Relaxed structures from a DFT study of these cases:
- a Si dangling bond (backed by one Ge, one O and one Si) with added NH2 near the interface of HfO2/SiO2 on Si0.75Ge0.25(001) strained to Si
- a Si dangling bond (backed by one Ge, one O and one Si) near the interface of HfO2/SiO2 on Si0.75Ge0.25(001) strained to Si

They can include metastable forms and reference structures, such as a clean host or a free molecule. Learned potentials proposed many of the starting structures, and made any amorphous part.

A periodic cell (Ge22H5Hf33NO130Si100, charge +2), relaxed in r2SCAN:
291
Lattice="10.8885 0 0 0 10.8885 0 1.0626 -0.3853 38.1647" pbc="T T T"
O 2.847 2.764 0.119
Si 4.052 3.864 0.195
O 8.322 8.133 0.168
Si 9.482 9.271 0.173
Si 4.082 9.391 0.249
Si 1.592 1.751 0.301
Si 2.005 7.05 0.256
Si 7.507 1.8 0.45
Si 7.213 6.973 0.376
Si 9.154 3.572 0.453
Ge 2.834 0.052 1.536
Si 0.257 8.139 1.487
Si 8.518 0.055 1.624
Si 5.689 2.776 1.597
Si 3.071 5.505 1.63
Ge 5.595 8.181 1.625
Ge 8.314 5.377 1.73
Ge 0.064 2.754 1.765
Si 4.303 1.374 2.91
Si 9.819 6.786 2.929
Ge 7.027 9.613 2.945
Ge 1.563 4.207 2.971
Si 1.524 9.518 2.955
Si 6.921 4.086 3.124
Si 4.337 6.805 3.092
Si 9.765 1.291 3.165
Ge 8.41 8.153 4.345
Si 5.617 0.038 4.371
Ge 2.938 2.73 4.358
Si 8.348 2.71 4.429
Si 0.199 5.496 4.432
Si 2.915 8.197 4.365
Si 5.653 5.47 4.506
Si 0.262 10.839 4.463
Si 6.98 1.358 5.743
Si 1.571 6.84 5.736
Si 1.591 1.361 5.792
Si 4.265 4.101 5.771
Si 9.738 4.088 5.773
Si 7.044 6.824 5.809
Si 4.289 9.543 5.755
Si 9.748 9.512 5.76
Ge 8.356 -0.011 7.144
Si 2.969 0.034 7.165
Si 0.215 2.725 7.162
Ge 5.615 2.708 7.151
Ge 2.906 5.469 7.169
Si 8.412 5.466 7.17
Ge 11.071 8.134 7.171
Si 5.661 8.19 7.165
Si 9.739 1.359 8.516
Ge 7.005 4.111 8.528
Si 4.322 6.812 8.534
Ge 1.576 9.55 8.525
Si 4.295 1.359 8.582
Si 1.546 4.092 8.551
Si 9.724 6.79 8.595
Si 7.008 9.523 8.564
Si 5.689 0.017 9.946
Si 11.036 -0.022 9.912
Si 2.955 2.78 9.913
Ge 8.355 2.684 9.963
Si 11.096 5.437 9.957
Si 5.639 5.457 9.951
Ge 2.961 8.163 9.967
Si 8.363 8.172 9.954
Si 1.563 1.359 11.115
Si 9.699 4.102 11.281
Si 1.56 6.794 11.33
Si 6.989 6.815 11.289
Si 4.374 9.543 11.292
Si 6.998 1.328 11.407
Si 4.323 4.101 11.36
Si 9.698 9.529 11.359
Ge 2.95 0.085 12.546
Ge 11.049 2.607 12.536
Si 2.982 5.516 12.703
Ge 8.328 5.456 12.725
Si 11.086 8.157 12.702
Si 8.333 -0.042 12.813
Si 5.67 2.723 12.789
Ge 5.681 8.166 12.773
Ge 1.562 4.024 13.82
Si 1.634 9.565 13.894
Si 4.29 1.321 14.095
Si 9.764 1.302 14.073
Si 9.737 6.824 14.098
Si 6.994 4.087 14.194
Si 4.217 6.9 14.196
Ge 7.03 9.506 14.357
Si 2.62 2.497 15.247
Si 10.995 5.209 15.208
Si 0.534 0.153 15.326
Si 8.754 2.973 15.364
Si 3.247 8.761 15.389
Si 5.058 10.411 15.424
Si 5.818 5.741 15.48
O 1.558 1.359 15.728
Si 8.244 7.809 15.658
O 9.889 4.097 15.782
O 7.043 6.737 15.891
N 1.27 6 16.167
H 2.133 5.51 16.36
O 3 3.327 16.582
O 8.215 2.183 16.678
O 11.178 10.233 16.726
H 5.321 -0.047 16.825
O 5.065 5.404 16.879
H 1.047 6.612 16.936
O 2.498 8.699 16.866
O 8.885 8.061 17.138
Si 1.263 9.364 17.722
O 6.477 3.557 17.972
O 10.03 5.886 18.134
Si 7.849 2.712 18.178
Si 2.574 3.336 18.16
O 1.056 3.929 18.293
Si 5.306 4.63 18.286
O 11.223 8.19 18.337
Si 9.766 7.469 18.387
O 2.686 1.837 18.709
O 9.213 3.463 18.666
O 3.824 4.172 18.795
Si 10.49 4.478 18.844
O 1.907 10.241 18.899
O 7.395 1.512 19.125
O 5.947 5.551 19.442
Si 2.057 0.749 19.723
O 8.995 7.723 19.797
O 0.57 1.31 20.067
O 6.659 10.066 20.132
Si 7.519 0.543 20.412
O 10.704 4.773 20.397
O 9.125 0.282 20.546
O 2.936 0.568 21.048
Si 6.379 5.189 20.972
Si 10.371 1.046 21.214
O 7.821 4.526 21.227
Si 9.186 7.994 21.399
Hf 5.983 8.81 21.483
O 5.27 4.158 21.588
O 6.38 6.669 21.653
O 10.366 8.958 21.712
O 7.08 1.197 21.809
O 3.239 5.754 21.812
Hf 9.695 4.466 22.014
O 4.132 8.227 22.017
O 10.01 2.426 22.055
O 9.308 6.586 22.246
O 7.85 8.583 22.216
O 2.845 3.135 22.322
Si 3.876 4.364 22.35
O 1.535 7.695 22.297
O 11.005 0.279 22.492
Si 2.999 7.183 22.518
O 5.367 10.288 22.735
Hf 3.146 1.034 22.97
O 11.282 4.818 23.303
Hf 0.679 9.231 23.275
O 2.565 9.951 23.444
Hf 7.567 6.647 23.499
Hf 6.568 0.848 23.703
O 4.899 1.967 23.748
O 1.571 1.81 23.885
O 3.825 4.603 24.004
O 6.457 5.014 23.966
Hf 10.418 1.534 24.122
O 8.847 4.863 24.101
O 8.393 1.984 24.161
O 3.334 7.209 24.193
O 5.864 7.623 24.184
Hf 1.832 3.826 24.33
Hf 4.419 9.195 24.285
O 11.45 7.824 24.808
Hf 10.418 6.03 24.892
O 8.72 7.452 24.946
O 10.622 10.594 24.887
O 6.204 10.144 25.048
Hf 5.025 5.924 25.134
O 3.7 0.34 25.202
Hf 7.487 3.606 25.166
O 10.984 3.075 25.411
O 1.367 5.477 25.624
O 6.571 1.667 25.709
Hf 4.533 2.201 25.886
O 2.703 3.006 26.051
O 5.574 4.012 26.077
Hf 2.142 7.314 26.16
O 3.702 8.771 26.183
O 6.688 6.265 26.47
O 3.747 6.022 26.659
O 8.588 9.762 26.677
O 9.774 5.985 26.764
Hf 6.803 -0.257 26.915
Hf 8.282 7.581 26.94
Hf 10.505 10.413 26.939
O 1.438 0.771 27
O 1.263 9.112 27.018
O 7.981 3.749 27.058
Hf 3.002 10.47 27.054
O 9.908 1.447 27.177
Hf 0.921 2.71 27.305
O 4.675 0.877 27.506
O 6.485 8.797 27.709
Hf 6.493 4.907 28.039
O 1.924 6.892 28.221
O 9.958 7.934 28.175
O 7.253 1.118 28.347
O 10.373 3.902 28.358
Hf 8.859 2.484 28.523
O 2.226 3.779 28.471
O 4.889 3.646 28.591
Hf 3.359 5.463 28.636
O 8.006 6.161 28.701
Hf 9.938 5.844 28.898
O 5.206 6.371 28.999
O 2.753 9.707 29.011
O 10.604 10.324 29.025
Hf 0.818 8.502 29.122
Hf 5.583 1.867 29.347
O 0.909 1.855 29.502
Hf 5.756 8.309 29.536
O 7.279 3.456 29.553
O 5.391 10.458 29.802
O 3.718 1.49 30.055
Hf 2.345 2.953 30.345
O 11.049 6.929 30.271
O 9.257 1.867 30.426
O 2.893 5.102 30.53
O 7.371 8.188 30.52
Hf 10.883 0.479 30.73
Hf 3.589 10.342 30.66
O 9.518 4.65 30.893
O 4.388 8.448 31.041
O 0.912 9.351 31.035
O 5.841 2.482 31.389
Hf 7.913 3.226 31.533
O 1.934 0.844 31.757
O 1.043 3.678 31.801
Si 10.563 4.49 32.102
Si 7.694 8.396 32.086
O 3.489 3.368 32.222
O 7.062 4.912 32.225
Hf 11.145 7.852 32.269
O 9.868 0.077 32.428
O 2.375 7.2 32.413
O 9.154 7.839 32.373
O 7.439 9.945 32.459
Hf 2.497 5.172 32.59
Si 4.819 2.586 32.655
O 7.797 1.702 32.8
O 11.216 5.8 32.775
O 6.483 7.58 32.906
O 3.207 9.825 32.855
Si 8.394 0.234 33.061
Si 2.739 0.461 33.136
O 4.248 1.113 33.062
O 4.708 5.928 33.091
Hf 4.042 7.939 33.092
O 9.751 3.569 33.211
Si 6.357 5.927 33.226
O 5.428 3.311 33.993
O 11.201 8.698 34.081
O 1.916 0.766 34.462
O 2.415 5.165 34.568
O 8.253 0.042 34.693
O 7.17 5.826 34.65
Si 9.967 3.418 34.857
O 3.407 7.588 34.973
O 11.493 2.874 35.224
O 8.787 2.489 35.433
O 9.627 4.893 35.422
O 9.253 7.453 35.411
O 3.478 2.532 35.506
Si 5.103 2.783 35.504
Si 10.758 8.114 35.497
Si 1.943 1.955 35.562
Si 8.479 6.042 35.585
Si 2.429 6.424 35.568
Si 7.795 1.222 35.684
O 6.183 1.557 35.672
O 11.818 6.962 35.908
O 5.437 3.779 36.772
O 10.803 9.199 36.758
O 1.845 1.267 37.043
O 2.847 5.84 37.05
O 7.868 5.967 37.105
O 8.106 0.745 37.202
H 5.798 9.582 37.214
H 10.748 3.657 37.329
O 4.033 7.901 37.974

A periodic cell (Ge22H5Hf33NO130Si100), relaxed in r2SCAN:
291
Lattice="10.8885 0 0 0 10.8885 0 1.0626 -0.3853 38.1647" pbc="T T T"
O 2.844 2.757 0.073
O 8.313 8.127 0.123
Si 4.049 3.856 0.221
Si 9.476 9.265 0.2
Si 1.595 1.742 0.323
Si 1.999 7.052 0.291
Si 4.071 9.382 0.276
Si 7.206 6.974 0.399
Si 7.502 1.796 0.484
Si 9.143 3.564 0.482
Ge 2.827 0.049 1.537
Si 0.244 8.132 1.496
Si 8.514 0.044 1.632
Si 5.677 2.767 1.605
Si 3.07 5.499 1.634
Ge 5.589 8.173 1.626
Ge 8.303 5.382 1.73
Ge 0.067 2.746 1.759
Si 4.295 1.367 2.933
Ge 1.559 4.201 2.99
Si 9.809 6.781 2.957
Si 1.521 9.514 2.966
Ge 7.021 9.605 2.965
Si 6.917 4.083 3.131
Si 4.336 6.798 3.106
Si 9.767 1.285 3.17
Ge 8.403 8.151 4.343
Si 5.614 0.032 4.367
Ge 2.932 2.727 4.352
Si 8.347 2.704 4.423
Si 0.203 5.496 4.427
Si 2.913 8.19 4.365
Si 5.651 5.464 4.51
Si 0.258 10.834 4.465
Si 6.977 1.356 5.748
Si 1.568 6.84 5.748
Si 1.59 1.357 5.798
Si 4.258 4.095 5.78
Si 9.738 4.086 5.774
Si 7.042 6.821 5.819
Si 4.287 9.538 5.763
Si 9.741 9.509 5.77
Ge 8.355 -0.008 7.133
Ge 5.611 2.705 7.137
Si 2.967 0.031 7.16
Si 0.211 2.722 7.156
Ge 2.906 5.47 7.158
Si 8.413 5.463 7.163
Ge 11.069 8.131 7.161
Si 5.657 8.185 7.162
Si 9.737 1.358 8.521
Si 1.545 4.093 8.547
Ge 7.002 4.107 8.527
Si 4.317 6.809 8.542
Ge 1.571 9.547 8.528
Si 4.295 1.358 8.582
Si 9.724 6.787 8.596
Si 7.008 9.525 8.561
Si 5.688 0.016 9.934
Si 11.038 -0.023 9.895
Ge 8.354 2.688 9.941
Si 2.954 2.78 9.899
Si 11.095 5.435 9.947
Si 5.639 5.455 9.932
Si 8.362 8.173 9.942
Ge 2.959 8.163 9.954
Si 1.56 1.362 11.112
Si 4.324 4.103 11.35
Si 9.697 4.098 11.279
Si 1.559 6.793 11.327
Si 6.987 6.813 11.283
Si 4.37 9.548 11.291
Si 7.001 1.331 11.396
Si 9.7 9.53 11.352
Ge 2.955 0.091 12.518
Ge 11.045 2.611 12.507
Si 2.983 5.513 12.69
Ge 8.332 5.463 12.695
Ge 5.678 8.167 12.745
Si 11.088 8.16 12.69
Si 8.336 -0.037 12.798
Si 5.67 2.722 12.77
Ge 1.561 4.018 13.813
Si 1.638 9.575 13.884
Si 4.29 1.323 14.083
Si 9.765 1.311 14.066
Si 9.735 6.827 14.091
Si 6.997 4.093 14.176
Si 4.224 6.897 14.187
Ge 7.03 9.505 14.342
Si 2.627 2.491 15.221
Si 10.99 5.208 15.178
Si 0.538 0.164 15.299
Si 8.755 2.986 15.333
Si 5.827 5.744 15.45
Si 3.254 8.762 15.362
Si 5.054 10.403 15.399
Si 8.236 7.816 15.63
O 1.568 1.358 15.742
O 9.886 4.106 15.798
O 7.042 6.739 15.909
N 1.26 5.986 16.161
H 2.141 5.524 16.327
O 3.013 3.316 16.574
O 8.213 2.204 16.668
O 11.175 10.25 16.719
H 5.302 -0.056 16.806
O 5.083 5.391 16.867
H 1.057 6.63 16.907
O 2.499 8.7 16.856
O 8.877 8.066 17.131
Si 1.265 9.373 17.69
O 6.476 3.547 18.028
Si 2.582 3.34 18.135
Si 7.861 2.714 18.161
O 10.031 5.898 18.152
O 1.062 3.925 18.3
Si 5.306 4.633 18.271
O 11.221 8.21 18.338
Si 9.767 7.486 18.363
O 2.695 1.85 18.725
O 9.216 3.466 18.683
O 3.824 4.18 18.793
Si 10.497 4.481 18.825
O 1.906 10.241 18.892
O 7.436 1.499 19.117
O 5.934 5.561 19.444
Si 2.055 0.747 19.703
O 9.004 7.735 19.797
O 0.568 1.307 20.067
O 6.664 10.07 20.14
Si 7.526 0.548 20.408
O 10.709 4.765 20.392
O 9.126 0.268 20.588
O 2.925 0.568 21.047
Si 6.372 5.187 20.962
Si 10.381 1.044 21.219
O 7.816 4.534 21.241
Si 9.188 7.991 21.392
Hf 5.988 8.802 21.47
O 5.27 4.156 21.594
O 6.37 6.663 21.66
O 10.356 8.958 21.745
O 7.07 1.209 21.802
O 3.238 5.756 21.82
Hf 9.701 4.466 21.996
O 4.136 8.23 22.04
O 10.017 2.422 22.067
O 9.312 6.583 22.247
O 7.845 8.572 22.214
O 2.839 3.139 22.327
O 1.537 7.697 22.308
Si 3.875 4.364 22.351
O 11.029 0.283 22.498
Si 3 7.184 22.527
O 5.381 10.278 22.733
Hf 3.138 1.033 22.957
O 11.28 4.815 23.308
Hf 0.681 9.234 23.285
Hf 7.567 6.636 23.491
O 2.572 9.952 23.451
Hf 6.568 0.848 23.692
O 4.894 1.959 23.743
O 1.577 1.812 23.896
O 3.826 4.6 24.008
O 6.457 5.007 23.974
Hf 10.422 1.537 24.122
O 8.846 4.862 24.109
O 8.396 1.979 24.165
O 3.334 7.205 24.203
O 5.867 7.614 24.196
Hf 1.833 3.827 24.334
Hf 4.427 9.191 24.282
O 11.449 7.826 24.818
Hf 10.417 6.031 24.892
O 8.715 7.449 24.946
O 10.623 10.596 24.892
O 6.209 10.144 25.047
Hf 5.027 5.92 25.141
O 3.705 0.336 25.212
Hf 7.489 3.604 25.169
O 10.986 3.072 25.418
O 1.367 5.478 25.627
O 6.569 1.667 25.705
Hf 4.532 2.195 25.883
O 2.706 3.007 26.057
O 5.575 4.008 26.084
Hf 2.145 7.313 26.166
O 3.705 8.769 26.185
O 6.688 6.265 26.479
O 3.747 6.019 26.664
O 8.59 9.762 26.68
O 9.776 5.989 26.766
Hf 6.805 -0.252 26.913
Hf 8.285 7.58 26.942
Hf 10.509 10.412 26.947
O 1.443 0.768 27.003
O 1.269 9.113 27.025
O 7.984 3.75 27.061
Hf 3.008 10.468 27.061
O 9.912 1.445 27.186
Hf 0.927 2.708 27.314
O 4.681 0.879 27.508
O 6.482 8.807 27.711
Hf 6.498 4.907 28.047
O 1.934 6.897 28.227
O 9.961 7.938 28.177
O 7.256 1.124 28.346
O 10.378 3.906 28.356
Hf 8.865 2.487 28.532
O 2.229 3.783 28.474
O 4.894 3.655 28.604
Hf 3.366 5.464 28.648
O 8.01 6.165 28.704
Hf 9.942 5.846 28.907
O 5.212 6.377 29.002
O 2.758 9.714 29.022
O 10.608 10.326 29.029
Hf 0.821 8.503 29.134
Hf 5.588 1.871 29.359
O 0.913 1.858 29.5
Hf 5.754 8.317 29.543
O 7.287 3.46 29.557
O 5.4 10.474 29.814
O 3.718 1.497 30.048
O 11.057 6.926 30.268
O 9.267 1.872 30.426
Hf 2.346 2.959 30.354
O 2.896 5.101 30.534
O 7.371 8.192 30.52
Hf 10.889 0.481 30.739
Hf 3.597 10.352 30.674
O 9.525 4.657 30.888
O 4.39 8.458 31.04
O 0.905 9.351 31.042
O 5.839 2.495 31.39
Hf 7.917 3.233 31.549
O 1.936 0.845 31.752
O 1.042 3.677 31.803
Si 10.563 4.492 32.107
Si 7.698 8.392 32.09
O 3.489 3.367 32.224
O 7.06 4.918 32.221
Hf 11.151 7.857 32.297
O 9.868 0.082 32.428
O 2.379 7.2 32.412
O 9.158 7.831 32.356
O 7.449 9.941 32.459
Hf 2.5 5.172 32.611
Si 4.82 2.589 32.666
O 7.792 1.693 32.78
O 11.22 5.801 32.775
O 6.485 7.579 32.905
O 3.199 9.825 32.851
O 4.251 1.103 33.032
Si 8.394 0.233 33.072
Si 2.737 0.463 33.141
O 4.71 5.931 33.089
Hf 4.04 7.938 33.113
O 9.74 3.572 33.203
Si 6.36 5.926 33.237
O 5.43 3.307 33.998
O 11.185 8.71 34.086
O 1.911 0.768 34.457
O 2.426 5.174 34.572
O 8.249 0.047 34.694
O 7.171 5.825 34.65
Si 9.964 3.419 34.866
O 3.402 7.588 34.969
O 11.493 2.871 35.201
O 8.773 2.49 35.405
O 9.624 4.899 35.406
O 9.246 7.455 35.389
O 3.474 2.531 35.473
Si 5.102 2.784 35.525
Si 10.745 8.122 35.517
Si 1.942 1.95 35.578
Si 8.476 6.045 35.607
Si 2.425 6.425 35.595
Si 7.791 1.222 35.705
O 6.178 1.548 35.657
O 11.806 6.955 35.873
O 5.439 3.776 36.777
O 10.808 9.195 36.766
O 1.849 1.259 37.04
O 2.834 5.849 37.062
O 7.864 5.966 37.109
O 8.114 0.756 37.208
H 5.787 9.57 37.234
H 10.703 3.616 37.328
O 4.019 7.899 37.964

A periodic cell (Ge22H5Hf33NO130Si100, charge +1, net moment 1 μB), relaxed in r2SCAN:
291
Lattice="10.8885 0 0 0 10.8885 0 1.0626 -0.3853 38.1647" pbc="T T T"
O 2.846 2.76 0.096
O 8.317 8.13 0.146
Si 4.05 3.859 0.209
Si 9.48 9.268 0.186
Si 1.593 1.746 0.312
Si 2.002 7.051 0.274
Si 4.077 9.386 0.264
Si 7.21 6.973 0.388
Si 7.505 1.797 0.467
Si 9.148 3.567 0.469
Ge 2.83 0.05 1.536
Si 0.25 8.134 1.491
Si 8.516 0.049 1.627
Si 5.683 2.771 1.601
Si 3.071 5.501 1.632
Ge 5.592 8.176 1.626
Ge 8.308 5.379 1.729
Ge 0.066 2.749 1.762
Si 4.298 1.37 2.921
Si 9.814 6.783 2.943
Ge 1.56 4.204 2.98
Si 1.522 9.515 2.96
Ge 7.023 9.609 2.954
Si 6.918 4.084 3.127
Si 4.336 6.801 3.099
Si 9.766 1.287 3.167
Ge 8.406 8.151 4.343
Si 5.615 0.034 4.369
Ge 2.935 2.728 4.355
Si 8.347 2.707 4.426
Si 0.201 5.495 4.429
Si 2.913 8.193 4.365
Si 5.651 5.466 4.508
Si 0.26 10.836 4.464
Si 6.978 1.357 5.744
Si 1.569 6.839 5.741
Si 1.59 1.358 5.795
Si 4.261 4.097 5.775
Si 9.738 4.086 5.773
Si 7.043 6.822 5.814
Si 4.288 9.54 5.759
Si 9.744 9.51 5.764
Ge 8.355 -0.01 7.139
Ge 5.613 2.706 7.144
Si 2.968 0.032 7.162
Si 0.213 2.723 7.159
Ge 2.906 5.469 7.164
Si 8.412 5.464 7.166
Ge 11.07 8.132 7.166
Si 5.659 8.187 7.163
Si 9.738 1.358 8.518
Si 1.545 4.091 8.549
Ge 7.003 4.108 8.527
Si 4.319 6.81 8.538
Ge 1.573 9.548 8.526
Si 4.294 1.358 8.582
Si 9.724 6.788 8.595
Si 7.008 9.524 8.562
Si 5.688 0.016 9.941
Si 11.036 -0.023 9.903
Si 2.954 2.78 9.906
Si 5.639 5.455 9.942
Si 8.362 8.172 9.948
Ge 8.354 2.685 9.953
Si 11.095 5.435 9.952
Ge 2.96 8.162 9.961
Si 1.561 1.36 11.113
Si 9.697 4.099 11.28
Si 1.559 6.793 11.329
Si 6.987 6.813 11.286
Si 4.372 9.545 11.292
Si 6.999 1.329 11.402
Si 4.324 4.101 11.355
Si 9.698 9.529 11.356
Ge 2.952 0.088 12.532
Ge 11.046 2.608 12.521
Si 2.982 5.514 12.696
Ge 8.33 5.458 12.71
Si 11.086 8.158 12.696
Si 8.334 -0.041 12.806
Si 5.67 2.722 12.779
Ge 5.68 8.166 12.759
Ge 1.561 4.021 13.816
Si 1.636 9.57 13.889
Si 4.29 1.322 14.089
Si 9.764 1.306 14.069
Si 9.735 6.825 14.094
Si 6.995 4.089 14.186
Si 4.22 6.898 14.192
Ge 7.03 9.505 14.35
Si 2.623 2.494 15.233
Si 10.992 5.208 15.191
Si 0.536 0.158 15.312
Si 8.754 2.979 15.348
Si 3.251 8.761 15.375
Si 5.056 10.407 15.411
Si 5.822 5.742 15.465
Si 8.24 7.812 15.644
O 1.562 1.358 15.735
O 9.887 4.101 15.789
O 7.043 6.738 15.9
N 1.264 5.994 16.162
H 2.135 5.515 16.344
O 3.006 3.321 16.577
O 8.217 2.192 16.673
O 11.177 10.242 16.722
H 5.311 -0.051 16.815
O 5.073 5.398 16.873
H 1.05 6.62 16.922
O 2.499 8.7 16.86
O 8.881 8.063 17.134
Si 1.264 9.369 17.705
O 6.48 3.554 17.997
Si 2.579 3.337 18.147
O 10.032 5.891 18.143
Si 7.857 2.713 18.169
O 1.061 3.928 18.297
Si 5.307 4.632 18.278
O 11.222 8.2 18.337
Si 9.767 7.477 18.375
O 2.69 1.842 18.716
O 9.217 3.463 18.675
O 3.826 4.174 18.793
Si 10.495 4.479 18.835
O 1.907 10.24 18.896
O 7.414 1.507 19.121
O 5.941 5.556 19.443
Si 2.056 0.748 19.713
O 9 7.728 19.796
O 0.57 1.309 20.067
O 6.661 10.069 20.136
Si 7.522 0.546 20.41
O 10.707 4.769 20.395
O 9.126 0.276 20.566
O 2.931 0.568 21.047
Si 6.376 5.188 20.967
Si 10.376 1.045 21.216
O 7.819 4.531 21.234
Si 9.187 7.993 21.395
Hf 5.986 8.807 21.477
O 5.271 4.157 21.591
O 6.375 6.666 21.656
O 10.362 8.958 21.728
O 7.076 1.204 21.806
O 3.239 5.755 21.816
Hf 9.699 4.466 22.005
O 4.134 8.229 22.029
O 10.013 2.425 22.061
O 9.311 6.585 22.247
O 7.848 8.578 22.215
O 2.842 3.137 22.325
O 1.536 7.696 22.303
Si 3.876 4.364 22.35
O 11.017 0.281 22.495
Si 3 7.184 22.523
O 5.374 10.283 22.734
Hf 3.142 1.034 22.963
O 11.281 4.817 23.305
Hf 0.68 9.233 23.28
O 2.569 9.952 23.448
Hf 7.567 6.642 23.495
Hf 6.568 0.849 23.698
O 4.897 1.964 23.746
O 1.574 1.811 23.89
O 3.825 4.602 24.006
O 6.457 5.011 23.97
Hf 10.42 1.536 24.122
O 8.847 4.863 24.105
O 8.395 1.982 24.163
O 3.334 7.208 24.198
O 5.866 7.619 24.19
Hf 1.833 3.827 24.332
Hf 4.423 9.193 24.284
O 11.45 7.825 24.813
Hf 10.417 6.031 24.892
O 8.718 7.451 24.946
O 10.623 10.595 24.89
O 6.207 10.145 25.047
Hf 5.026 5.923 25.137
O 3.702 0.338 25.207
Hf 7.488 3.606 25.167
O 10.986 3.074 25.415
O 1.367 5.478 25.625
O 6.57 1.667 25.707
Hf 4.532 2.199 25.884
O 2.704 3.006 26.054
O 5.575 4.011 26.081
Hf 2.143 7.314 26.163
O 3.703 8.77 26.184
O 6.688 6.266 26.475
O 3.747 6.021 26.661
O 8.589 9.763 26.678
O 9.775 5.987 26.765
Hf 6.804 -0.254 26.914
Hf 8.284 7.581 26.941
Hf 10.507 10.413 26.943
O 1.441 0.77 27.002
O 1.266 9.113 27.022
O 7.983 3.75 27.06
Hf 3.005 10.47 27.057
O 9.91 1.446 27.182
Hf 0.924 2.709 27.31
O 4.678 0.878 27.507
O 6.483 8.803 27.71
Hf 6.495 4.908 28.043
O 1.929 6.895 28.224
O 9.959 7.936 28.177
O 7.254 1.121 28.347
O 10.376 3.904 28.357
Hf 8.862 2.486 28.528
O 2.228 3.782 28.473
O 4.892 3.651 28.598
Hf 3.362 5.464 28.642
O 8.008 6.163 28.703
Hf 9.94 5.845 28.903
O 5.209 6.375 29
O 2.756 9.711 29.016
O 10.606 10.326 29.027
Hf 0.82 8.503 29.128
Hf 5.585 1.869 29.353
O 0.911 1.857 29.501
Hf 5.755 8.314 29.54
O 7.284 3.459 29.555
O 5.395 10.466 29.808
O 3.718 1.494 30.052
Hf 2.346 2.957 30.349
O 11.053 6.928 30.27
O 9.262 1.87 30.426
O 2.895 5.102 30.532
O 7.371 8.19 30.52
Hf 10.886 0.481 30.734
Hf 3.593 10.347 30.667
O 9.521 4.654 30.891
O 4.389 8.454 31.041
O 0.909 9.351 31.038
O 5.84 2.489 31.39
Hf 7.915 3.23 31.541
O 1.935 0.846 31.755
O 1.043 3.678 31.802
Si 10.563 4.492 32.105
Si 7.696 8.395 32.088
O 3.489 3.368 32.223
O 7.061 4.916 32.223
Hf 11.148 7.855 32.283
O 9.868 0.08 32.428
O 2.377 7.201 32.413
O 9.156 7.836 32.365
O 7.444 9.943 32.459
Hf 2.499 5.172 32.601
Si 4.819 2.588 32.661
O 7.795 1.698 32.79
O 11.218 5.801 32.776
O 6.485 7.58 32.906
O 3.202 9.825 32.853
O 4.25 1.109 33.047
Si 8.394 0.234 33.066
Si 2.738 0.463 33.138
O 4.709 5.93 33.09
Hf 4.041 7.939 33.103
O 9.746 3.571 33.207
Si 6.359 5.927 33.232
O 5.429 3.309 33.996
O 11.193 8.704 34.084
O 1.914 0.768 34.46
O 2.421 5.17 34.57
O 8.251 0.045 34.694
O 7.17 5.826 34.651
Si 9.965 3.419 34.862
O 3.404 7.588 34.971
O 11.492 2.873 35.213
O 8.78 2.49 35.419
O 9.626 4.896 35.415
O 9.249 7.454 35.401
O 3.476 2.531 35.49
Si 5.102 2.784 35.515
Si 10.751 8.118 35.507
Si 1.943 1.952 35.571
Si 8.477 6.044 35.596
Si 2.427 6.424 35.582
Si 7.793 1.222 35.695
O 6.181 1.552 35.664
O 11.812 6.959 35.891
O 5.437 3.777 36.776
O 10.806 9.197 36.762
O 1.847 1.263 37.041
O 2.841 5.845 37.056
O 7.866 5.967 37.107
O 8.111 0.75 37.205
H 5.793 9.575 37.226
H 10.725 3.635 37.33
O 4.027 7.899 37.969
